Relaxed crystal structures

TaVO5 (Pnma), relaxed in r2SCAN+U+rVV10:
{"group": "Pnma", "cell": {"a": 11.872, "b": 5.543, "c": 6.956}, "sites": [["Ta", "4c", 0.0583, 0.25, 0.1577], ["V", "4c", 0.3453, 0.25, 0.9703], ["O", "4a", 0, 0, 0], ["O", "8d", 0.1233, 0.0004, 0.3426], ["O", "4c", 0.2039, 0.25, 0.0256], ["O", "4c", 0.9215, 0.25, 0.321]]}

NbVO5 (P21/c), relaxed in r2SCAN+U+rVV10:
{"group": "P2_1/c", "cell": {"a": 13.696, "b": 5.45, "c": 13.679, "beta": 119.89}, "sites": [["Nb", "4e", 0.0577, 0.2365, 0.3565], ["Nb", "4e", 0.4406, 0.7391, 0.297], ["V", "4e", 0.1536, 0.7282, 0.5617], ["V", "4e", 0.3449, 0.2318, 0.4071], ["O", "4e", 0.0057, 0.5392, 0.2726], ["O", "4e", 0.0807, 0.716, 0.1308], ["O", "4e", 0.1192, 0.555, 0.9604], ["O", "4e", 0.1217, 0.0524, 0.0031], ["O", "4e", 0.2041, 0.2338, 0.866], ["O", "4e", 0.2964, 0.7421, 0.6572], ["O", "4e", 0.3675, 0.5483, 0.8714], ["O", "4e", 0.3818, 0.051, 0.8422], ["O", "4e", 0.4239, 0.2319, 0.0501], ["O", "4e", 0.491, 0.0443, 0.2641]]}

HfV2O7 (Pa-3), relaxed in r2SCAN+U+rVV10:
{"group": "Pa-3", "cell": {"a": 8.847}, "sites": [["Hf", "4a", 0, 0, 0], ["V", "8c", 0.3848, 0.3848, 0.3848], ["O", "4b", 0.5, 0.5, 0.5], ["O", "24d", 0.4366, 0.2028, 0.405]]}

HfV2O7 (R-3), relaxed in r2SCAN+U+rVV10:
{"group": "R-3", "cell": {"a": 12.3, "c": 30.215}, "sites": [["Hf", "3a", 0, 0, 0], ["Hf", "3b", 0, 0, 0.5], ["Hf", "9d", 0.5, 0, 0.5], ["Hf", "9e", 0.5, 0, 0], ["V", "6c", 0, 0, 0.1828], ["V", "6c", 0, 0, 0.2992], ["V", "18f", 0.0022, 0.2515, 0.5603], ["V", "18f", 0.0279, 0.2666, 0.0689], ["O", "6c", 0, 0, 0.241], ["O", "18f", 0.0021, 0.5019, 0.7679], ["O", "18f", 0.0052, 0.294, 0.3671], ["O", "18f", 0.0045, 0.2962, 0.1918], ["O", "18f", 0.0124, 0.1423, 0.04], ["O", "18f", 0.0151, 0.571, 0.5634], ["O", "18f", 0.0277, 0.6028, 0.0568], ["O", "18f", 0.0357, 0.144, 0.8351], ["O", "18f", 0.0466, 0.8937, 0.46], ["O", "18f", 0.0537, 0.9066, 0.3178]]}

TiV2O7 (Pa-3), relaxed in r2SCAN+U+rVV10:
{"group": "Pa-3", "cell": {"a": 8.535}, "sites": [["Ti", "4a", 0, 0, 0], ["V", "8c", 0.3805, 0.3805, 0.3805], ["O", "4b", 0.5, 0.5, 0.5], ["O", "24d", 0.4354, 0.1919, 0.3975]]}

TiV2O7 (Cc), relaxed in r2SCAN+U+rVV10:
{"group": "Cc", "cell": {"a": 16.912, "b": 16.816, "c": 8.407, "beta": 90.04}, "sites": [["Ti", "4a", 0, 0.1184, 0], ["Ti", "4a", 0.0074, 0.3688, 0.5186], ["Ti", "4a", 0.25, 0.3652, 0.0027], ["Ti", "4a", 0.2614, 0.1197, 0.5332], ["V", "4a", 0.053, 0.317, 0.1241], ["V", "4a", 0.0762, 0.1886, 0.6355], ["V", "4a", 0.1922, 0.0692, 0.1514], ["V", "4a", 0.1973, 0.4392, 0.619], ["V", "4a", 0.3129, 0.3102, 0.3843], ["V", "4a", 0.3182, 0.181, 0.9039], ["V", "4a", 0.4408, 0.0532, 0.3926], ["V", "4a", 0.4486, 0.4177, 0.8942], ["O", "4a", 0.0167, 0.2276, 0.0748], ["O", "4a", 0.0219, 0.1447, 0.4789], ["O", "4a", 0.0479, 0.2846, 0.6515], ["O", "4a", 0.0547, 0.327, 0.326], ["O", "4a", 0.0588, 0.1403, 0.8065], ["O", "4a", 0.0975, 0.0845, 0.0945], ["O", "4a", 0.1015, 0.4326, 0.5666], ["O", "4a", 0.145, 0.3248, 0.0504], ["O", "4a", 0.1744, 0.1862, 0.6005], ["O", "4a", 0.201, 0.0999, 0.3407], ["O", "4a", 0.2091, 0.4102, 0.8087], ["O", "4a", 0.2134, 0.0284, 0.6362], ["O", "4a", 0.2287, 0.4653, 0.1067], ["O", "4a", 0.2523, 0.3748, 0.4962], ["O", "4a", 0.2583, 0.1238, 0.0335], ["O", "4a", 0.2766, 0.271, 0.8786], ["O", "4a", 0.2821, 0.3108, 0.1938], ["O", "4a", 0.3112, 0.2158, 0.4515], ["O", "4a", 0.3225, 0.1348, 0.7267], ["O", "4a", 0.3439, 0.0555, 0.4424], ["O", "4a", 0.359, 0.4017, 0.9747], ["O", "4a", 0.4058, 0.3451, 0.3915], ["O", "4a", 0.4109, 0.1911, 0.9762], ["O", "4a", 0.4427, 0.401, 0.6965], ["O", "4a", 0.4543, 0.0893, 0.2082], ["O", "4a", 0.4698, 0.0425, 0.8952], ["O", "4a", 0.4767, 0.4876, 0.4274], ["O", "4a", 0.4947, 0.1078, 0.5353]]}

TiV2O7 (R-3), relaxed in r2SCAN+U+rVV10:
{"group": "R-3", "cell": {"a": 11.858, "c": 29.186}, "sites": [["Ti", "3a", 0, 0, 0], ["Ti", "3b", 0, 0, 0.5], ["Ti", "9d", 0.5, 0, 0.5], ["Ti", "9e", 0.5, 0, 0], ["V", "6c", 0, 0, 0.1811], ["V", "6c", 0, 0, 0.3018], ["V", "18f", -0.0048, 0.2484, 0.5592], ["V", "18f", 0.0232, 0.265, 0.0685], ["O", "6c", 0, 0, 0.2413], ["O", "18f", 0.0026, 0.5039, 0.7679], ["O", "18f", 0.0068, 0.2926, 0.3645], ["O", "18f", 0.0045, 0.2907, 0.1883], ["O", "18f", 0.0026, 0.1338, 0.0391], ["O", "18f", 0.0051, 0.5619, 0.5628], ["O", "18f", 0.0157, 0.59, 0.0571], ["O", "18f", 0.0368, 0.1492, 0.8378], ["O", "18f", 0.0552, 0.9032, 0.461], ["O", "18f", 0.0476, 0.8968, 0.3213]]}

TiV2O7 (R-3), relaxed in r2SCAN+U:
{"group": "R-3", "cell": {"a": 12.08, "c": 29.55}, "sites": [["Ti", "3a", 0, 0, 0], ["Ti", "3b", 0, 0, 0.5], ["Ti", "9d", 0.5, 0, 0.5], ["Ti", "9e", 0.5, 0, 0], ["V", "6c", 0, 0, 0.1849], ["V", "6c", 0, 0, 0.3042], ["V", "18f", 0.0039, 0.2531, 0.5612], ["V", "18f", 0.0143, 0.2575, 0.0661], ["O", "6c", 0, 0, 0.2446], ["O", "18f", 0.0062, 0.5044, 0.7598], ["O", "18f", 0.0154, 0.318, 0.3625], ["O", "18f", -0.005, 0.2985, 0.1907], ["O", "18f", -0.012, 0.1247, 0.0383], ["O", "18f", 0.0125, 0.5661, 0.5612], ["O", "18f", 0.0225, 0.5853, 0.0578], ["O", "18f", 0.0471, 0.1495, 0.8334], ["O", "18f", 0.034, 0.8894, 0.4618], ["O", "18f", 0.0717, 0.9206, 0.3235]]}

TaVO5 (Pnma), relaxed in r2SCAN+U+rVV10:
{"group": "Pnma", "cell": {"a": 7.503, "b": 6.817, "c": 7.505}, "sites": [["Ta", "4c", 0.1008, 0.25, 0.273], ["V", "4c", 0.878, 0.25, 0.8558], ["O", "4c", 0.685, 0.25, 0.9802], ["O", "4c", 0.0463, 0.25, 1.0052], ["O", "8d", 0.8853, 0.0415, 0.7309], ["O", "4c", 0.3563, 0.25, 0.188]]}

TaVO5 (Cc), relaxed in r2SCAN+U+rVV10:
{"group": "Cc", "cell": {"a": 12.32, "b": 4.746, "c": 5.465, "beta": 104.8}, "sites": [["Ta", "4a", 0.143, 0.2446, 0.245], ["V", "4a", 0.862, 0.7599, 0.7461], ["O", "4a", 0.9984, 0.1085, 0.2315], ["O", "4a", 0.1133, 0.4296, 0.9368], ["O", "4a", 0.8958, 0.5623, -0.0042], ["O", "4a", 0.3049, 0.4404, 0.3486], ["O", "4a", 0.7152, 0.58, 0.6089]]}
